Relaxed structures: Cmcm Fe3Al2Si4(010) on Pnma Sb2Se3(100)

4 cells of Fe3Al2Si4(010) on 3 of Sb2Se3(100), with [201] along [010]; the film is strained by −0.1% and −3.4% in the plane and +1.6% along its normal. The learned potential PET-MAD placed the film on the substrate, for up to three pairs of terminations. DFT then relaxed up to 6 Å on each side of the interface, with the rest of the substrate held and the rest of the film rigid, and the same atoms of each slab alone.

The interface (32 Al, 48 Fe, 48 Sb, 72 Se and 64 Si atoms), relaxed in r2SCAN+rVV10:
264
Lattice="-11.9745 0 0 -3.9915 -11.6356 0 0 0 50.4" pbc="T T F"
Se -14.972 -9.415 6.503
Se -10.981 -9.415 6.503
Se -6.989 -9.415 6.503
Se -12.978 -6.355 7.32
Se -8.986 -6.355 7.32
Se -4.995 -6.355 7.32
Sb -12.98 -11.11 7.375
Sb -8.989 -11.11 7.375
Sb -4.997 -11.11 7.375
Se -10.977 -1.552 8.499
Se -6.986 -1.552 8.499
Se -2.994 -1.552 8.499
Sb -10.982 -7.593 8.565
Sb -6.991 -7.593 8.565
Sb -2.999 -7.593 8.565
Sb -12.978 -3.757 9.482
Sb -8.986 -3.757 9.482
Sb -4.995 -3.757 9.482
Se -12.974 -10.143 9.754
Se -8.983 -10.143 9.754
Se -4.991 -10.143 9.754
Se -10.981 -5.22 10.585
Se -6.989 -5.22 10.585
Se -2.998 -5.22 10.585
Sb -10.982 -0.424 10.828
Sb -6.99 -0.424 10.828
Sb -2.999 -0.424 10.828
Se -8.981 -2.251 11.653
Se -4.989 -2.251 11.653
Se -0.998 -2.251 11.653
Se -10.977 -8.068 12.607
Se -6.985 -8.068 12.607
Se -2.994 -8.068 12.607
Sb -12.972 -6.258 13.386
Sb -8.981 -6.258 13.386
Sb -4.989 -6.258 13.386
Se -12.972 -11.002 13.599
Se -8.981 -11.002 13.599
Se -4.989 -11.002 13.599
Se -10.977 -4.331 14.488
Se -6.985 -4.331 14.488
Se -2.994 -4.331 14.488
Sb -14.968 -9.64 14.769
Sb -10.977 -9.64 14.769
Sb -6.985 -9.64 14.769
Sb -8.981 -1.996 15.488
Sb -4.989 -1.996 15.488
Sb -0.998 -1.996 15.488
Se -12.972 -7.304 15.768
Se -8.981 -7.304 15.768
Se -4.989 -7.304 15.768
Se -10.977 -0.633 16.658
Se -6.985 -0.633 16.658
Se -2.994 -0.633 16.658
Sb -10.977 -5.378 16.87
Sb -6.985 -5.378 16.87
Sb -2.994 -5.378 16.87
Se -12.972 -3.567 17.649
Se -8.981 -3.567 17.649
Se -4.989 -3.567 17.649
Se -14.968 -9.385 18.604
Se -10.977 -9.385 18.604
Se -6.985 -9.385 18.604
Sb -12.972 -11.196 19.383
Sb -8.981 -11.196 19.383
Sb -4.989 -11.196 19.383
Se -12.972 -6.451 19.595
Se -8.981 -6.451 19.595
Se -4.989 -6.451 19.595
Se -10.977 -1.487 20.485
Se -6.985 -1.487 20.485
Se -2.994 -1.487 20.485
Sb -10.977 -7.814 20.765
Sb -6.985 -7.814 20.765
Sb -2.994 -7.814 20.765
Sb -12.972 -3.822 21.484
Sb -8.981 -3.822 21.484
Sb -4.989 -3.822 21.484
Se -12.972 -10.149 21.765
Se -8.981 -10.149 21.765
Se -4.989 -10.149 21.765
Se -10.977 -5.184 22.654
Se -6.985 -5.184 22.654
Se -2.994 -5.184 22.654
Sb -10.977 -0.44 22.867
Sb -6.985 -0.44 22.867
Sb -2.994 -0.44 22.867
Se -8.981 -2.251 23.646
Se -4.989 -2.251 23.646
Se -0.998 -2.251 23.646
Se -7.021 -8.505 24.39
Se -2.957 -8.156 24.544
Sb -8.725 -6.559 24.767
Sb -4.867 -6.295 25.367
Sb -13.216 -5.72 25.614
Se -12.595 -10.909 25.891
Se -5.104 -11.158 25.992
Se -10.25 -8.037 26.164
Se -3.317 -4.316 26.292
Se -7.354 -4.993 26.447
Se -4.754 -0.196 26.453
Sb -7.09 -9.674 26.747
Sb -15.091 -9.434 26.764
Se -11.445 -4.111 26.799
Sb -8.699 -1.323 27.58
Se -4.938 -7.559 27.666
Sb -10.729 -10.887 27.794
Se -13.335 -7.118 27.849
Sb -10.88 -6.249 28.125
Sb -1.951 -1.433 28.941
Sb -6.919 -5.691 28.985
Sb -4.397 -2.999 28.955
Se -9.991 -0.005 29.524
Se -8.821 -3.876 29.566
Se -8.239 -7.817 29.68
Se -6.907 -11.162 30.501
Se -3.341 -4.786 30.578
Se -5.727 -1.397 30.645
Se -12.617 -2.915 30.655
Sb -12.211 -6.237 30.943
Al -7.337 -2.888 31.598
Al -12.91 -11.475 31.721
Al -11.051 -1.408 31.659
Al -5.14 -10.156 31.767
Al -7.272 -7.342 31.81
Al -5.155 -5.718 31.807
Al -9.416 -4.507 31.803
Al -3.021 -8.535 31.893
Fe -7.14 -11.525 32.947
Fe -15.097 -10.844 32.973
Fe -11.097 -10.226 33.047
Fe -5.138 -7.933 32.989
Fe -13.168 -7.205 33.002
Fe -7.199 -5.019 32.995
Fe -3.201 -4.318 32.993
Fe -1.16 -2.871 33.022
Fe -5.183 -1.344 32.995
Fe -9.112 -8.731 33.061
Fe -11.172 -5.715 33.067
Fe -9.161 -2.146 33.052
Si -13.216 -9.508 33.287
Si -6.944 -9.296 33.332
Si -9.029 -6.436 33.337
Si -5.375 -3.642 33.3
Si -7.329 -0.851 33.335
Si -0.973 -0.581 33.296
Si -3.338 -6.559 33.365
Si -10.995 -3.437 33.373
Si -3.168 -2.105 33.682
Si -11.139 -7.966 33.768
Si -9.118 -10.87 34.001
Si -13.177 -5.021 33.971
Si -6.159 -6.475 34.342
Si -4.143 -9.404 34.351
Si -8.163 -3.583 34.387
Si -10.14 -0.672 34.355
Si -6.268 -10.966 34.986
Si -11.997 -10.773 35.022
Si -8.269 -8.051 35.039
Si -14.015 -7.868 35.023
Si -4.063 -4.911 35.007
Si -12.282 -2.204 35.014
Si -6.014 -2.028 35.005
Si -10.264 -5.117 35.053
Fe -4.136 -11.576 35.43
Fe -14.126 -10.122 35.425
Fe -6.134 -8.69 35.439
Fe -4.173 -7.203 35.447
Fe -12.116 -6.549 35.427
Fe -8.145 -5.79 35.439
Fe -6.186 -4.294 35.444
Fe -2.225 -3.503 35.417
Fe -4.102 -0.737 35.411
Fe -10.166 -9.355 35.471
Fe -10.149 -2.854 35.48
Fe -8.152 -1.396 35.468
Al -8.021 -10.063 36.53
Al -2.288 -5.834 36.517
Al -12.045 -4.218 36.527
Al -6.259 -0.032 36.539
Al -12.274 -8.768 36.555
Al -10.013 -7.132 36.559
Al -4.303 -2.941 36.562
Al -2.026 -1.301 36.555
Si -4.155 -9.403 36.704
Si -6.155 -6.488 36.702
Si -8.154 -3.581 36.722
Si -10.146 -0.677 36.709
Si -10.143 -9.395 37.843
Si -12.139 -6.486 37.843
Si -2.16 -3.577 37.843
Si -4.156 -0.668 37.843
Al -14.007 -10.021 37.971
Al -6.285 -8.782 37.971
Al -4.028 -7.112 37.971
Al -8.281 -5.873 37.971
Al -6.024 -4.203 37.971
Al -10.277 -2.964 37.971
Al -8.02 -1.294 37.971
Al -0.298 -0.055 37.971
Fe -4.16 -9.401 39.039
Fe -6.155 -6.492 39.039
Fe -8.151 -3.584 39.039
Fe -10.147 -0.675 39.039
Fe -10.138 -11.589 39.085
Fe -8.161 -10.123 39.082
Fe -12.134 -8.68 39.085
Fe -10.156 -7.214 39.082
Fe -2.155 -5.771 39.085
Fe -12.152 -4.305 39.082
Fe -4.151 -2.862 39.085
Fe -2.173 -1.396 39.082
Si -12.27 -10.941 39.486
Si -6.028 -10.769 39.487
Si -14.266 -8.032 39.486
Si -8.024 -7.86 39.487
Si -4.287 -5.123 39.486
Si -10.02 -4.951 39.487
Si -6.283 -2.214 39.486
Si -12.015 -2.042 39.487
Si -10.146 -9.401 40.205
Si -12.141 -6.492 40.205
Si -2.163 -3.583 40.205
Si -4.158 -0.674 40.205
Si -15.138 -10.858 40.422
Si -5.159 -7.949 40.422
Si -7.155 -5.04 40.422
Si -9.15 -2.131 40.422
Si -7.295 -9.505 41.188
Si -13.001 -9.298 41.188
Si -9.291 -6.596 41.188
Si -3.022 -6.389 41.188
Si -11.287 -3.687 41.188
Si -5.018 -3.48 41.188
Si -1.308 -0.778 41.188
Si -7.014 -0.571 41.188
Fe -13.164 -11.576 41.505
Fe -5.132 -10.136 41.509
Fe -3.186 -8.668 41.505
Fe -7.128 -7.227 41.509
Fe -5.181 -5.759 41.505
Fe -9.124 -4.318 41.509
Fe -7.177 -2.85 41.505
Fe -11.12 -1.409 41.509
Fe -9.149 -10.855 41.55
Fe -11.145 -7.946 41.55
Fe -13.141 -5.037 41.55
Fe -3.162 -2.128 41.55
Al -6.962 -11.449 42.801
Si -15.124 -10.85 42.754
Al -11.341 -10.264 42.801
Al -8.958 -8.54 42.801
Si -5.145 -7.941 42.754
Al -13.337 -7.355 42.801
Al -10.953 -5.631 42.801
Si -7.141 -5.032 42.754
Al -3.358 -4.446 42.801
Al -0.975 -2.723 42.801
Si -9.137 -2.123 42.754
Al -5.354 -1.537 42.801
Si -9.149 -10.859 43.934
Si -11.145 -7.95 43.934
Si -13.14 -5.041 43.934
Si -3.162 -2.132 43.934

The strained slab of Cmcm Fe3Al2Si4(010) alone (32 Al, 48 Fe and 64 Si atoms), relaxed in r2SCAN+rVV10:
144
Lattice="-11.9745 0 0 -3.9915 -11.6356 0 0 0 25.6" pbc="T T F"
Al -13.03 -11.477 6.723
Al -5.268 -10.217 6.722
Al -3.051 -8.569 6.723
Al -7.263 -7.308 6.722
Al -5.047 -5.66 6.723
Al -9.259 -4.399 6.722
Al -7.043 -2.751 6.723
Al -11.255 -1.49 6.722
Fe -7.114 -11.532 7.841
Fe -15.136 -10.848 7.833
Fe -11.184 -10.163 7.842
Fe -9.11 -8.623 7.841
Fe -5.157 -7.939 7.833
Fe -13.18 -7.254 7.842
Fe -11.105 -5.714 7.841
Fe -7.153 -5.03 7.833
Fe -3.201 -4.345 7.842
Fe -1.127 -2.805 7.841
Fe -9.149 -2.121 7.833
Fe -5.197 -1.437 7.842
Si -13.275 -9.481 8.193
Si -7.019 -9.305 8.191
Si -3.296 -6.572 8.193
Si -9.014 -6.396 8.191
Si -5.292 -3.663 8.193
Si -11.01 -3.487 8.191
Si -7.288 -0.755 8.193
Si -1.031 -0.578 8.191
Si -9.149 -10.848 8.68
Si -11.145 -7.939 8.681
Si -13.14 -5.03 8.68
Si -3.162 -2.121 8.681
Si -4.16 -9.393 9.222
Si -6.155 -6.484 9.222
Si -8.151 -3.575 9.222
Si -10.147 -0.666 9.222
Si -6.305 -10.957 9.866
Si -11.994 -10.738 9.867
Si -8.3 -8.048 9.866
Si -13.99 -7.829 9.867
Si -10.296 -5.139 9.866
Si -4.011 -4.921 9.867
Si -12.292 -2.23 9.866
Si -6.007 -2.012 9.867
Fe -4.152 -11.583 10.299
Fe -14.147 -10.113 10.3
Fe -10.147 -9.393 10.347
Fe -6.148 -8.674 10.299
Fe -4.168 -7.204 10.3
Fe -12.143 -6.484 10.347
Fe -8.144 -5.766 10.299
Fe -6.164 -4.295 10.3
Fe -2.164 -3.575 10.347
Fe -10.139 -2.857 10.299
Fe -8.159 -1.386 10.3
Fe -4.16 -0.666 10.347
Al -8.023 -10.034 11.404
Al -12.271 -8.752 11.408
Al -10.019 -7.125 11.404
Al -2.293 -5.843 11.408
Al -12.015 -4.216 11.404
Al -4.288 -2.935 11.408
Al -2.036 -1.307 11.404
Al -6.284 -0.026 11.408
Si -4.16 -9.395 11.569
Si -6.156 -6.486 11.569
Si -8.151 -3.577 11.569
Si -10.147 -0.668 11.569
Si -10.144 -9.389 12.707
Si -12.14 -6.48 12.707
Si -2.161 -3.571 12.707
Si -4.157 -0.662 12.707
Al -14.008 -10.015 12.835
Al -6.287 -8.776 12.835
Al -4.029 -7.106 12.835
Al -8.282 -5.867 12.835
Al -6.025 -4.197 12.835
Al -10.278 -2.958 12.835
Al -8.021 -1.288 12.835
Al -0.299 -0.049 12.835
Fe -10.139 -11.583 13.949
Fe -8.162 -10.117 13.946
Fe -4.161 -9.396 13.903
Fe -12.135 -8.674 13.949
Fe -10.158 -7.208 13.946
Fe -6.156 -6.487 13.903
Fe -2.156 -5.766 13.949
Fe -12.153 -4.299 13.946
Fe -8.152 -3.578 13.903
Fe -4.152 -2.857 13.949
Fe -2.175 -1.39 13.946
Fe -10.148 -0.669 13.903
Si -12.271 -10.935 14.35
Si -14.267 -8.026 14.35
Si -4.289 -5.117 14.35
Si -6.284 -2.209 14.35
Si -6.029 -10.763 14.351
Si -8.025 -7.854 14.351
Si -10.021 -4.945 14.351
Si -12.016 -2.036 14.351
Si -10.147 -9.395 15.069
Si -12.143 -6.486 15.069
Si -2.164 -3.577 15.069
Si -4.16 -0.668 15.069
Si -15.139 -10.852 15.286
Si -5.16 -7.943 15.286
Si -7.156 -5.035 15.286
Si -9.152 -2.126 15.286
Si -7.296 -9.499 16.052
Si -13.002 -9.292 16.053
Si -9.292 -6.59 16.052
Si -3.024 -6.383 16.053
Si -11.288 -3.681 16.052
Si -5.019 -3.474 16.053
Si -1.309 -0.772 16.052
Si -7.015 -0.565 16.053
Fe -13.165 -11.571 16.369
Fe -9.15 -10.849 16.414
Fe -5.134 -10.13 16.373
Fe -3.187 -8.662 16.369
Fe -11.146 -7.94 16.414
Fe -7.129 -7.221 16.373
Fe -5.182 -5.753 16.369
Fe -13.142 -5.031 16.414
Fe -9.125 -4.312 16.373
Fe -7.178 -2.844 16.369
Fe -3.163 -2.122 16.414
Fe -11.121 -1.403 16.373
Si -15.125 -10.844 17.619
Si -5.147 -7.935 17.619
Si -7.142 -5.026 17.619
Si -9.138 -2.117 17.619
Al -6.963 -11.444 17.665
Al -11.343 -10.258 17.665
Al -8.959 -8.535 17.665
Al -13.338 -7.349 17.665
Al -10.954 -5.626 17.665
Al -3.36 -4.441 17.665
Al -0.976 -2.717 17.665
Al -5.355 -1.532 17.665
Si -9.15 -10.853 18.799
Si -11.146 -7.944 18.799
Si -13.142 -5.035 18.799
Si -3.163 -2.127 18.799

The interface (32 Al, 48 Fe, 48 Sb, 72 Se and 64 Si atoms), relaxed in r2SCAN+rVV10:
264
Lattice="-11.9745 0 0 -3.9915 -11.6356 0 0 0 50.4" pbc="T T F"
Se -14.972 -9.415 7.213
Se -10.981 -9.415 7.213
Se -6.989 -9.415 7.213
Se -12.978 -6.355 8.03
Se -8.986 -6.355 8.03
Se -4.995 -6.355 8.03
Sb -12.98 -11.11 8.085
Sb -8.989 -11.11 8.085
Sb -4.997 -11.11 8.085
Se -10.977 -1.552 9.209
Se -6.986 -1.552 9.209
Se -2.994 -1.552 9.209
Sb -10.982 -7.593 9.275
Sb -6.991 -7.593 9.275
Sb -2.999 -7.593 9.275
Sb -12.978 -3.757 10.192
Sb -8.986 -3.757 10.192
Sb -4.995 -3.757 10.192
Se -12.974 -10.143 10.463
Se -8.983 -10.143 10.463
Se -4.991 -10.143 10.463
Se -10.981 -5.22 11.294
Se -6.989 -5.22 11.294
Se -2.998 -5.22 11.294
Sb -10.982 -0.424 11.538
Sb -6.99 -0.424 11.538
Sb -2.999 -0.424 11.538
Se -8.981 -2.251 12.363
Se -4.989 -2.251 12.363
Se -0.998 -2.251 12.363
Se -10.977 -8.068 13.317
Se -6.985 -8.068 13.317
Se -2.994 -8.068 13.317
Sb -12.972 -6.258 14.096
Sb -8.981 -6.258 14.096
Sb -4.989 -6.258 14.096
Se -12.972 -11.002 14.309
Se -8.981 -11.002 14.309
Se -4.989 -11.002 14.309
Se -10.977 -4.331 15.198
Se -6.985 -4.331 15.198
Se -2.994 -4.331 15.198
Sb -14.968 -9.64 15.479
Sb -10.977 -9.64 15.479
Sb -6.985 -9.64 15.479
Sb -8.981 -1.996 16.198
Sb -4.989 -1.996 16.198
Sb -0.998 -1.996 16.198
Se -12.972 -7.304 16.478
Se -8.981 -7.304 16.478
Se -4.989 -7.304 16.478
Se -10.977 -0.633 17.368
Se -6.985 -0.633 17.368
Se -2.994 -0.633 17.368
Sb -10.977 -5.378 17.58
Sb -6.985 -5.378 17.58
Sb -2.994 -5.378 17.58
Se -12.972 -3.567 18.359
Se -8.981 -3.567 18.359
Se -4.989 -3.567 18.359
Se -14.968 -9.385 19.314
Se -10.977 -9.385 19.314
Se -6.985 -9.385 19.314
Sb -12.972 -11.196 20.093
Sb -8.981 -11.196 20.093
Sb -4.989 -11.196 20.093
Se -12.972 -6.451 20.305
Se -8.981 -6.451 20.305
Se -4.989 -6.451 20.305
Se -10.977 -1.487 21.195
Se -6.985 -1.487 21.195
Se -2.994 -1.487 21.195
Sb -10.977 -7.814 21.475
Sb -6.985 -7.814 21.475
Sb -2.994 -7.814 21.475
Sb -12.972 -3.822 22.194
Sb -8.981 -3.822 22.194
Sb -4.989 -3.822 22.194
Se -12.972 -10.149 22.475
Se -8.981 -10.149 22.475
Se -4.989 -10.149 22.475
Se -10.977 -5.184 23.364
Se -6.985 -5.184 23.364
Se -2.994 -5.184 23.364
Sb -10.977 -0.44 23.576
Sb -6.985 -0.44 23.576
Sb -2.994 -0.44 23.576
Se -8.981 -2.251 24.356
Se -4.989 -2.251 24.356
Se -0.998 -2.251 24.356
Se -6.799 -8.103 25.246
Se -10.985 -8.154 25.308
Se -2.877 -8.051 25.278
Sb -12.737 -6.186 26.064
Sb -5.001 -6.064 26.112
Sb -8.832 -5.894 26.141
Se -12.963 -11.072 26.446
Se -4.861 -10.957 26.383
Se -8.933 -10.95 26.48
Se -10.79 -4.412 26.987
Se -6.937 -4.348 27.06
Se -2.936 -4.304 27.153
Sb -6.883 -9.376 27.434
Sb -10.942 -9.526 27.478
Sb -14.893 -9.279 27.49
Sb -9.626 -1.594 27.969
Sb -0.548 -1.371 28.007
Se -12.944 -7.313 28.53
Se -4.862 -7.345 28.471
Se -8.835 -7.436 28.617
Sb -4.823 -1.174 28.774
Sb -2.839 -5.257 29.53
Sb -10.782 -5.861 29.765
Sb -6.977 -5.761 29.776
Se -7.063 -0.393 29.811
Se -10.96 -0.269 29.949
Se -12.71 -3.731 30.135
Se -8.899 -3.852 30.197
Se -5.019 -3.587 30.152
Se -7.208 -11.378 30.344
Al -8.602 -10.213 32.302
Al -10.722 -7.125 32.286
Si -7.213 -6.806 32.295
Al -6.918 -0.182 32.261
Al -2.8 -1.264 32.365
Si -11.168 -1.042 32.351
Si -4.549 -9.193 32.521
Al -12.878 -8.784 32.508
Al -2.998 -5.893 32.468
Al -12.757 -4.249 32.455
Si -8.58 -3.452 32.47
Al -4.937 -2.99 32.461
Fe -10.757 -9.505 33.526
Fe -4.878 -11.573 33.611
Fe -14.787 -10.265 33.571
Fe -6.762 -8.83 33.578
Fe -4.921 -7.176 33.574
Fe -12.904 -6.567 33.618
Fe -10.795 -2.976 33.645
Fe -8.937 -1.402 33.589
Fe -8.877 -5.773 33.677
Fe -6.865 -4.434 33.702
Fe -2.847 -3.605 33.663
Fe -4.915 -0.755 33.67
Si -8.948 -8.097 33.826
Si -12.599 -10.827 33.873
Si -2.775 -7.942 33.915
Si -11.041 -5.244 33.945
Si -0.995 -2.239 33.905
Si -6.785 -2.134 33.903
Si -7.051 -11.065 34.009
Si -4.696 -4.936 33.974
Si -6.904 -6.59 34.642
Si -10.883 -0.756 34.687
Si -8.842 -3.658 34.836
Si -4.862 -9.479 34.853
Si -11.814 -8.029 34.92
Si -9.855 -10.924 35.009
Si -1.882 -5.1 35.007
Si -3.876 -2.179 35.006
Si -13.96 -9.596 35.609
Si -7.716 -9.35 35.625
Si -4.009 -6.637 35.639
Si -9.729 -6.482 35.641
Si -11.72 -3.561 35.648
Si -8.01 -0.832 35.624
Si -5.994 -3.745 35.679
Si -1.723 -0.636 35.66
Fe -9.846 -8.734 36.045
Fe -13.858 -7.325 36.042
Fe -11.82 -10.19 36.057
Fe -5.892 -7.949 36.134
Fe -11.881 -5.85 36.081
Fe -3.844 -4.365 36.103
Fe -1.862 -2.894 36.077
Fe -9.878 -2.155 36.149
Fe -5.885 -1.484 36.086
Fe -3.88 -0.009 36.098
Fe -3.828 -10.97 36.151
Fe -7.83 -5.171 36.166
Al -13.685 -11.547 37.219
Al -6.001 -10.278 37.214
Al -3.721 -8.651 37.182
Al -8.016 -7.394 37.221
Al -5.705 -5.729 37.23
Al -9.986 -4.481 37.203
Al -7.732 -2.823 37.203
Al -12 -1.581 37.228
Si -11.849 -8.016 37.317
Si -9.854 -10.931 37.352
Si -1.867 -5.102 37.352
Si -3.868 -2.195 37.355
Si -3.862 -10.919 38.489
Si -5.857 -8.011 38.489
Si -7.853 -5.102 38.489
Si -9.849 -2.193 38.489
Al -7.721 -11.558 38.621
Al -11.984 -10.293 38.619
Al -9.717 -8.649 38.621
Al -13.98 -7.384 38.619
Al -11.713 -5.74 38.621
Al -4.001 -4.475 38.619
Al -1.734 -2.831 38.621
Al -5.997 -1.566 38.619
Fe -9.853 -10.927 39.704
Fe -3.872 -8.732 39.747
Fe -11.849 -8.018 39.704
Fe -5.867 -5.823 39.747
Fe -1.87 -5.109 39.704
Fe -7.863 -2.914 39.747
Fe -3.866 -2.2 39.704
Fe -9.859 -0.005 39.747
Fe -5.858 -10.215 39.752
Fe -7.853 -7.306 39.752
Fe -9.849 -4.397 39.752
Fe -11.845 -1.488 39.752
Si -7.991 -9.568 40.147
Si -13.713 -9.375 40.145
Si -9.987 -6.659 40.147
Si -3.734 -6.466 40.145
Si -11.983 -3.75 40.147
Si -5.73 -3.557 40.145
Si -2.004 -0.841 40.147
Si -7.726 -0.649 40.145
Si -3.866 -10.928 40.825
Si -5.862 -8.02 40.825
Si -7.858 -5.111 40.825
Si -9.853 -2.202 40.825
Si -10.854 -9.476 41.098
Si -12.85 -6.567 41.098
Si -2.871 -3.658 41.098
Si -4.867 -0.749 41.098
Si -12.979 -11.02 41.855
Si -6.732 -10.835 41.858
Si -3.001 -8.111 41.855
Si -8.728 -7.926 41.858
Si -4.996 -5.202 41.855
Si -10.724 -5.017 41.858
Si -6.992 -2.293 41.855
Si -0.745 -2.108 41.858
Fe -8.871 -10.185 42.184
Fe -4.864 -9.472 42.21
Fe -12.832 -8.76 42.184
Fe -10.867 -7.276 42.184
Fe -6.859 -6.564 42.21
Fe -2.854 -5.851 42.184
Fe -12.863 -4.367 42.184
Fe -8.855 -3.655 42.21
Fe -4.849 -2.942 42.184
Fe -2.884 -1.458 42.184
Fe -10.851 -0.746 42.21
Fe -6.845 -0.033 42.184
Al -14.743 -10.113 43.303
Al -6.958 -8.829 43.301
Al -4.765 -7.204 43.303
Al -8.954 -5.92 43.301
Al -6.76 -4.295 43.303
Al -10.95 -3.011 43.301
Al -8.756 -1.386 43.303
Al -0.971 -0.102 43.301
Si -10.837 -9.463 43.433
Si -12.833 -6.554 43.433
Si -2.854 -3.645 43.433
Si -4.85 -0.737 43.433

The strained slab of Cmcm Fe3Al2Si4(010) alone (32 Al, 48 Fe and 64 Si atoms), relaxed in r2SCAN+rVV10:
144
Lattice="-11.9745 0 0 -3.9915 -11.6356 0 0 0 24" pbc="T T F"
Si -4.505 -9.159 6.465
Si -7.147 -6.794 6.464
Si -8.5 -3.338 6.465
Si -11.141 -0.974 6.465
Al -8.714 -10.083 6.582
Al -12.916 -8.787 6.583
Al -10.71 -7.162 6.585
Al -2.938 -5.867 6.583
Al -12.707 -4.265 6.584
Al -4.935 -2.969 6.584
Al -2.729 -1.345 6.584
Al -6.931 -0.048 6.582
Fe -10.787 -9.395 7.629
Fe -12.84 -6.555 7.63
Fe -2.806 -3.577 7.63
Fe -4.859 -0.737 7.63
Fe -4.879 -11.541 7.68
Fe -14.757 -10.228 7.679
Fe -6.751 -8.827 7.658
Fe -4.901 -7.127 7.657
Fe -8.867 -5.726 7.68
Fe -6.778 -4.405 7.68
Fe -10.745 -3.005 7.658
Fe -8.896 -1.304 7.656
Si -8.89 -8.034 7.997
Si -2.762 -7.918 7.995
Si -0.909 -2.215 7.998
Si -6.756 -2.098 7.994
Si -7.021 -11.034 8.054
Si -12.615 -10.733 8.053
Si -11.01 -5.215 8.053
Si -4.635 -4.918 8.051
Si -4.806 -9.429 8.818
Si -6.847 -6.521 8.816
Si -8.8 -3.611 8.817
Si -10.841 -0.705 8.817
Si -9.819 -10.884 9.016
Si -11.813 -7.976 9.034
Si -1.836 -5.066 9.015
Si -3.832 -2.157 9.034
Si -13.945 -9.534 9.725
Si -7.677 -9.341 9.715
Si -3.976 -6.609 9.713
Si -9.683 -6.416 9.726
Si -5.963 -3.716 9.724
Si -11.67 -3.524 9.715
Si -7.969 -0.791 9.713
Si -1.701 -0.598 9.727
Fe -7.857 -11.626 10.143
Fe -11.781 -10.143 10.142
Fe -9.807 -8.686 10.104
Fe -13.821 -7.265 10.103
Fe -11.848 -5.808 10.142
Fe -3.798 -4.326 10.141
Fe -1.825 -2.868 10.104
Fe -5.84 -1.447 10.103
Fe -3.831 -10.884 10.205
Fe -5.827 -7.975 10.179
Fe -7.823 -5.066 10.205
Fe -9.819 -2.157 10.179
Al -13.677 -11.521 11.277
Al -5.961 -10.246 11.281
Al -3.699 -8.607 11.264
Al -7.956 -7.343 11.268
Al -5.693 -5.703 11.277
Al -9.953 -4.429 11.281
Al -7.69 -2.79 11.264
Al -11.948 -1.525 11.268
Si -9.818 -10.885 11.397
Si -11.814 -7.976 11.401
Si -1.835 -5.067 11.396
Si -3.831 -2.158 11.401
Si -3.828 -10.88 12.542
Si -5.824 -7.971 12.542
Si -7.819 -5.062 12.542
Si -9.815 -2.153 12.542
Al -7.688 -11.518 12.674
Al -11.95 -10.253 12.671
Al -9.683 -8.609 12.674
Al -13.946 -7.344 12.671
Al -11.679 -5.7 12.674
Al -3.967 -4.435 12.671
Al -1.7 -2.791 12.674
Al -5.963 -1.526 12.671
Fe -13.817 -11.601 13.8
Fe -9.82 -10.887 13.757
Fe -5.824 -10.175 13.804
Fe -3.838 -8.692 13.8
Fe -11.816 -7.978 13.757
Fe -7.82 -7.266 13.804
Fe -5.834 -5.783 13.8
Fe -1.837 -5.069 13.757
Fe -9.816 -4.357 13.804
Fe -7.83 -2.874 13.8
Fe -3.833 -2.16 13.757
Fe -11.811 -1.448 13.804
Si -7.957 -9.528 14.2
Si -13.68 -9.335 14.197
Si -9.953 -6.619 14.2
Si -3.701 -6.426 14.197
Si -11.949 -3.71 14.2
Si -5.697 -3.518 14.197
Si -1.97 -0.801 14.2
Si -7.692 -0.609 14.197
Si -3.833 -10.889 14.878
Si -5.828 -7.98 14.878
Si -7.824 -5.071 14.878
Si -9.82 -2.162 14.878
Si -10.82 -9.436 15.151
Si -12.816 -6.527 15.151
Si -2.837 -3.618 15.151
Si -4.833 -0.709 15.151
Si -12.946 -10.98 15.908
Si -6.699 -10.795 15.911
Si -2.967 -8.071 15.908
Si -8.694 -7.886 15.911
Si -4.963 -5.162 15.908
Si -10.69 -4.978 15.911
Si -6.958 -2.253 15.908
Si -0.711 -2.069 15.911
Fe -10.803 -11.629 16.237
Fe -8.838 -10.145 16.236
Fe -12.799 -8.72 16.237
Fe -10.834 -7.236 16.236
Fe -2.82 -5.811 16.237
Fe -12.829 -4.327 16.236
Fe -4.816 -2.902 16.237
Fe -2.85 -1.418 16.236
Fe -4.83 -9.432 16.263
Fe -6.826 -6.524 16.263
Fe -8.821 -3.615 16.263
Fe -10.817 -0.706 16.263
Al -14.71 -10.073 17.356
Al -6.925 -8.789 17.354
Al -4.731 -7.164 17.356
Al -8.92 -5.88 17.354
Al -6.727 -4.255 17.356
Al -10.916 -2.971 17.354
Al -8.723 -1.346 17.356
Al -0.938 -0.062 17.354
Si -10.803 -9.423 17.486
Si -12.799 -6.514 17.486
Si -2.821 -3.606 17.486
Si -4.816 -0.697 17.486
